Relaxed surfaces of TiNi2Si (Pnma)

Miller indices refer to the conventional cell with roughly a = 6.7 Å, b = 6.1 Å, c = 4.8 Å. A slab's termination, or an adsorbate's site, needn't be the most stable one. Unless it was free, the lattice is the bulk crystal's, which may come from another functional.

A (101) slab (16 Ni, 8 Si and 8 Ti atoms), relaxed in RPBE:
32
Lattice="6.355 0 0 0 8.3263 0 0 0 21.8201" pbc="T T F"
Ti 4.766 6.595 7.698
Ni 3.57 0.536 7.945
Ni 5.962 0.536 7.945
Si 1.589 5.426 7.908
Ti 1.589 2.796 7.953
Si 4.766 2.461 8.419
Ni 3.494 4.372 8.69
Ni 6.038 4.372 8.69
Si 1.589 0.338 8.945
Ni 0.322 6.807 9.341
Ni 2.855 6.807 9.341
Ni 0.296 2.115 9.943
Ni 2.882 2.115 9.943
Si 4.766 5.751 10.091
Ti 4.766 0.207 10.169
Ti 1.589 4.904 10.616
Ti 4.766 3.423 11.204
Si 1.589 2.575 11.729
Ti 1.589 8.119 11.651
Ni 3.473 6.211 11.877
Ni 6.059 6.211 11.877
Ni 3.5 1.519 12.479
Ni 6.033 1.519 12.479
Si 4.766 7.989 12.875
Ni 0.317 3.954 13.13
Ni 2.861 3.954 13.13
Si 1.589 5.865 13.401
Si 4.766 2.9 13.913
Ti 4.766 5.53 13.867
Ni 0.393 7.79 13.875
Ni 2.785 7.79 13.875
Ti 1.589 1.731 14.122

A (101) slab with H added as an adsorbate (1 H, 16 Ni, 8 Si and 8 Ti atoms), relaxed in RPBE with the first 16 atoms held:
33
Lattice="6.355 0 0 0 8.3263 0 0 0 21.8201" pbc="T T F"
Ti 4.766 6.595 6.448
Ni 3.57 0.536 6.695
Ni 5.962 0.536 6.695
Ti 1.589 2.796 6.703
Si 1.589 5.426 6.658
Si 4.766 2.461 7.169
Ni 3.494 4.372 7.44
Ni 6.038 4.372 7.44
Si 1.589 0.338 7.695
Ni 0.322 6.807 8.091
Ni 2.855 6.807 8.091
Ni 0.296 2.115 8.693
Ni 2.882 2.115 8.693
Si 4.766 5.751 8.841
Ti 4.766 0.207 8.919
Ti 1.589 4.904 9.366
Ti 4.766 3.417 9.954
Ti 1.589 8.136 10.356
Si 1.589 2.573 10.472
Ni 3.472 6.238 10.647
Ni 6.06 6.238 10.647
Ni 3.497 1.508 11.227
Ni 6.036 1.508 11.227
Si 4.766 7.995 11.667
Ni 0.315 3.947 11.868
Ni 2.863 3.947 11.868
Si 1.589 5.844 12.089
Ti 4.766 5.519 12.629
Si 4.766 2.887 12.666
Ni 0.39 7.752 12.661
Ni 2.787 7.752 12.66
Ti 1.588 1.794 12.871
H 1.588 8.291 13.741

A (101) slab with H added as an adsorbate (1 H, 16 Ni, 8 Si and 8 Ti atoms), relaxed in RPBE with the first 16 atoms held:
33
Lattice="6.355 0 0 0 8.3263 0 0 0 21.8201" pbc="T T F"
Ti 4.766 6.595 6.448
Ni 3.57 0.536 6.695
Ni 5.962 0.536 6.695
Ti 1.589 2.796 6.703
Si 1.589 5.426 6.658
Si 4.766 2.461 7.169
Ni 3.494 4.372 7.44
Ni 6.038 4.372 7.44
Si 1.589 0.338 7.695
Ni 0.322 6.807 8.091
Ni 2.855 6.807 8.091
Ni 0.296 2.115 8.693
Ni 2.882 2.115 8.693
Si 4.766 5.751 8.841
Ti 4.766 0.207 8.919
Ti 1.589 4.904 9.366
Ti 4.758 3.425 9.955
Ti 1.586 8.118 10.4
Si 1.597 2.571 10.483
Ni 6.075 6.243 10.613
Ni 3.501 6.178 10.663
Ni 3.504 1.532 11.241
Ni 6.039 1.493 11.25
Si 4.739 7.988 11.583
Ni 0.331 3.948 11.873
Ni 2.858 3.951 11.907
Si 1.588 5.87 12.109
Si 4.779 2.929 12.642
Ni 2.714 7.822 12.56
Ti 4.914 5.57 12.686
Ni 0.26 7.681 12.783
Ti 1.54 1.7 12.869
H 5.769 6.85 13.892

A (101) slab with H added as an adsorbate (1 H, 16 Ni, 8 Si and 8 Ti atoms), relaxed in RPBE with the first 16 atoms held:
33
Lattice="6.355 0 0 0 8.3263 0 0 0 21.8201" pbc="T T F"
Ti 4.766 6.595 6.448
Ni 3.57 0.536 6.695
Ni 5.962 0.536 6.695
Ti 1.589 2.796 6.703
Si 1.589 5.426 6.658
Si 4.766 2.461 7.169
Ni 3.494 4.372 7.44
Ni 6.038 4.372 7.44
Si 1.589 0.338 7.695
Ni 0.322 6.807 8.091
Ni 2.855 6.807 8.091
Ni 0.296 2.115 8.693
Ni 2.882 2.115 8.693
Si 4.766 5.751 8.841
Ti 4.766 0.207 8.919
Ti 1.589 4.904 9.366
Ti 4.766 3.429 10.011
Ti 1.589 8.121 10.401
Si 1.589 2.59 10.48
Ni 3.473 6.202 10.62
Ni 6.06 6.202 10.62
Ni 3.501 1.526 11.228
Ni 6.031 1.526 11.228
Si 4.766 8 11.631
Ni 0.288 3.939 11.912
Ni 2.89 3.939 11.912
Si 1.589 5.84 12.14
Ti 4.766 5.533 12.582
Ni 0.398 7.775 12.609
Ni 2.779 7.775 12.609
Si 4.766 2.808 12.792
Ti 1.589 1.734 12.868
H 4.766 2.253 14.208

A (110) slab (16 Ni, 8 Si and 8 Ti atoms), relaxed in RPBE:
32
Lattice="4.8361 0 0 0 9.2912 0 0 0 22.7689" pbc="T T F"
Si 4.185 8.907 7.3
Ni 2.856 1.406 7.584
Ni 4.424 6.717 7.872
Ti 4.14 4.222 8.077
Ni 1.751 5.54 8.089
Si 1.7 3.266 8.199
Ti 1.731 8.3 8.267
Ni 0.425 1.366 8.418
Si 3.102 6.531 9.666
Ni 4.371 8.471 9.711
Ti 3.069 1.647 9.968
Ni 0.457 3.164 10.248
Ni 2.831 4.233 10.179
Ti 0.657 5.875 10.431
Si 0.678 0.872 10.723
Ni 1.938 8.217 10.809
Si 4.158 4.073 12.046
Ni 2.898 6.018 11.96
Ti 4.179 8.36 12.338
Ni 4.379 1.78 12.521
Ni 2.005 0.712 12.59
Ti 1.767 3.298 12.801
Ni 0.465 5.765 13.058
Si 1.734 7.705 13.103
Ni 4.411 3.579 14.351
Ti 3.105 5.936 14.502
Si 3.136 1.678 14.57
Ti 0.696 0.722 14.692
Ni 3.085 8.696 14.68
Ni 0.412 7.519 14.897
Ni 1.98 3.538 15.185
Si 0.651 5.328 15.469

A (110) slab with H added as an adsorbate (1 H, 32 Ni, 16 Si and 16 Ti atoms), relaxed in RPBE with the first 36 atoms held:
65
Lattice="-9.6722 0 0 -4.8361 -9.2912 0 0 0 22.7689" pbc="T T F"
Si -5.487 -0.384 6.05
Si -0.651 -0.384 6.05
Ni -11.652 -7.885 6.334
Ni -6.816 -7.885 6.334
Ni -10.084 -2.574 6.622
Ni -5.248 -2.574 6.622
Ti -10.368 -5.069 6.827
Ti -5.532 -5.069 6.827
Ni -7.921 -3.752 6.839
Ni -3.085 -3.752 6.839
Si -7.972 -6.025 6.949
Si -3.136 -6.025 6.949
Ti -7.941 -0.991 7.017
Ti -3.105 -0.991 7.017
Ni -9.247 -7.925 7.168
Ni -4.411 -7.925 7.168
Si -6.57 -2.76 8.416
Si -1.734 -2.76 8.416
Ni -5.301 -0.821 8.461
Ni -0.465 -0.821 8.461
Ti -11.439 -7.645 8.718
Ti -6.603 -7.645 8.718
Ni -11.677 -5.059 8.929
Ni -6.841 -5.059 8.929
Ni -9.215 -6.127 8.998
Ni -4.379 -6.127 8.998
Ti -9.015 -3.416 9.181
Ti -4.179 -3.416 9.181
Si -13.83 -8.42 9.473
Si -8.994 -8.42 9.473
Ni -7.734 -1.074 9.559
Ni -2.898 -1.074 9.559
Ni -6.774 -3.273 10.71
Ni -1.938 -3.273 10.71
Si -10.35 -5.218 10.796
Si -5.514 -5.218 10.796
Ti -5.495 -0.947 11.033
Ti -0.649 -0.944 11.092
Ni -12.49 -8.592 11.34
Ni -7.677 -8.59 11.344
Ni -10.132 -7.517 11.264
Ni -5.305 -7.518 11.261
Ti -12.749 -5.99 11.537
Ti -7.911 -6.013 11.544
Ni -9.2 -3.532 11.811
Ni -4.376 -3.517 11.819
Si -7.923 -1.585 11.876
Si -3.117 -1.583 11.857
Ni -10.098 -5.722 13.095
Ni -5.271 -5.733 13.097
Ti -11.402 -3.36 13.241
Ti -6.59 -3.414 13.233
Si -11.387 -7.609 13.285
Si -6.545 -7.632 13.317
Ti -13.811 -8.593 13.426
Ti -8.993 -8.57 13.445
Ni -1.743 -0.615 13.429
Ni -6.596 -0.586 13.503
Ni -9.259 -1.796 13.659
Ni -4.415 -1.815 13.692
Ni -12.527 -5.757 13.922
Ni -7.703 -5.771 13.932
Si -9.039 -3.987 14.235
Si -4.196 -3.998 14.216
H -5.227 -0.705 14.543

A (110) slab with H added as an adsorbate (1 H, 32 Ni, 16 Si and 16 Ti atoms), relaxed in RPBE with the first 36 atoms held:
65
Lattice="-9.6722 0 0 -4.8361 -9.2912 0 0 0 22.7689" pbc="T T F"
Si -5.487 -0.384 6.05
Si -0.651 -0.384 6.05
Ni -11.652 -7.885 6.334
Ni -6.816 -7.885 6.334
Ni -10.084 -2.574 6.622
Ni -5.248 -2.574 6.622
Ti -10.368 -5.069 6.827
Ti -5.532 -5.069 6.827
Ni -7.921 -3.752 6.839
Ni -3.085 -3.752 6.839
Si -7.972 -6.025 6.949
Si -3.136 -6.025 6.949
Ti -7.941 -0.991 7.017
Ti -3.105 -0.991 7.017
Ni -9.247 -7.925 7.168
Ni -4.411 -7.925 7.168
Si -6.57 -2.76 8.416
Si -1.734 -2.76 8.416
Ni -5.301 -0.821 8.461
Ni -0.465 -0.821 8.461
Ti -11.439 -7.645 8.718
Ti -6.603 -7.645 8.718
Ni -11.677 -5.059 8.929
Ni -6.841 -5.059 8.929
Ni -9.215 -6.127 8.998
Ni -4.379 -6.127 8.998
Ti -9.015 -3.416 9.181
Ti -4.179 -3.416 9.181
Si -13.83 -8.42 9.473
Si -8.994 -8.42 9.473
Ni -7.734 -1.074 9.559
Ni -2.898 -1.074 9.559
Ni -6.774 -3.273 10.71
Ni -1.938 -3.273 10.71
Si -10.35 -5.218 10.796
Si -5.514 -5.218 10.796
Ti -5.492 -0.92 11.096
Ti -0.665 -0.915 11.108
Ni -12.509 -8.583 11.338
Ni -10.14 -7.509 11.265
Ni -5.299 -7.515 11.257
Ni -7.684 -8.601 11.353
Ti -7.907 -6.004 11.544
Ti -12.746 -5.985 11.564
Ni -9.2 -3.542 11.81
Ni -4.39 -3.491 11.825
Si -3.097 -1.599 11.839
Si -7.945 -1.589 11.854
Ni -10.102 -5.729 13.105
Ni -5.273 -5.729 13.088
Ti -11.403 -3.373 13.249
Ti -6.565 -3.351 13.246
Si -11.387 -7.633 13.31
Si -6.537 -7.64 13.29
Ti -13.825 -8.595 13.438
Ni -6.572 -0.624 13.43
Ti -8.987 -8.51 13.476
Ni -1.842 -0.623 13.54
Ni -9.297 -1.786 13.633
Ni -4.35 -1.776 13.718
Ni -12.529 -5.772 13.948
Ni -7.7 -5.775 13.922
Si -9.02 -3.975 14.217
Si -4.206 -4.004 14.201
H -3.335 -0.709 14.523

A (110) slab with H added as an adsorbate (1 H, 32 Ni, 16 Si and 16 Ti atoms), relaxed in RPBE with the first 36 atoms held:
65
Lattice="-9.6722 0 0 -4.8361 -9.2912 0 0 0 22.7689" pbc="T T F"
Si -5.487 -0.384 6.05
Si -0.651 -0.384 6.05
Ni -11.652 -7.885 6.334
Ni -6.816 -7.885 6.334
Ni -10.084 -2.574 6.622
Ni -5.248 -2.574 6.622
Ti -10.368 -5.069 6.827
Ti -5.532 -5.069 6.827
Ni -7.921 -3.752 6.839
Ni -3.085 -3.752 6.839
Si -7.972 -6.025 6.949
Si -3.136 -6.025 6.949
Ti -7.941 -0.991 7.017
Ti -3.105 -0.991 7.017
Ni -9.247 -7.925 7.168
Ni -4.411 -7.925 7.168
Si -6.57 -2.76 8.416
Si -1.734 -2.76 8.416
Ni -5.301 -0.821 8.461
Ni -0.465 -0.821 8.461
Ti -11.439 -7.645 8.718
Ti -6.603 -7.645 8.718
Ni -11.677 -5.059 8.929
Ni -6.841 -5.059 8.929
Ni -9.215 -6.127 8.998
Ni -4.379 -6.127 8.998
Ti -9.015 -3.416 9.181
Ti -4.179 -3.416 9.181
Si -13.83 -8.42 9.473
Si -8.994 -8.42 9.473
Ni -7.734 -1.074 9.559
Ni -2.898 -1.074 9.559
Ni -6.774 -3.273 10.71
Ni -1.938 -3.273 10.71
Si -10.35 -5.218 10.796
Si -5.514 -5.218 10.796
Ti -0.664 -0.935 11.043
Ti -5.494 -0.935 11.089
Ni -12.508 -8.584 11.337
Ni -7.656 -8.6 11.345
Ni -10.135 -7.514 11.263
Ni -5.297 -7.511 11.257
Ti -12.744 -6.002 11.545
Ti -7.905 -5.998 11.551
Ni -9.212 -3.521 11.806
Ni -4.367 -3.538 11.813
Si -7.954 -1.579 11.858
Si -3.106 -1.597 11.858
Ni -10.106 -5.728 13.094
Ni -5.261 -5.727 13.095
Ti -6.573 -3.357 13.246
Si -11.377 -7.625 13.31
Si -6.533 -7.636 13.295
Ti -11.414 -3.367 13.275
Ti -13.807 -8.577 13.431
Ti -8.975 -8.592 13.438
Ni -6.594 -0.606 13.444
Ni -1.793 -0.612 13.492
Ni -9.247 -1.816 13.693
Ni -4.433 -1.791 13.654
Ni -12.528 -5.756 13.926
Ni -7.68 -5.791 13.934
Si -9.004 -4.019 14.191
Si -4.201 -3.982 14.226
H -1.015 -1.665 14.489
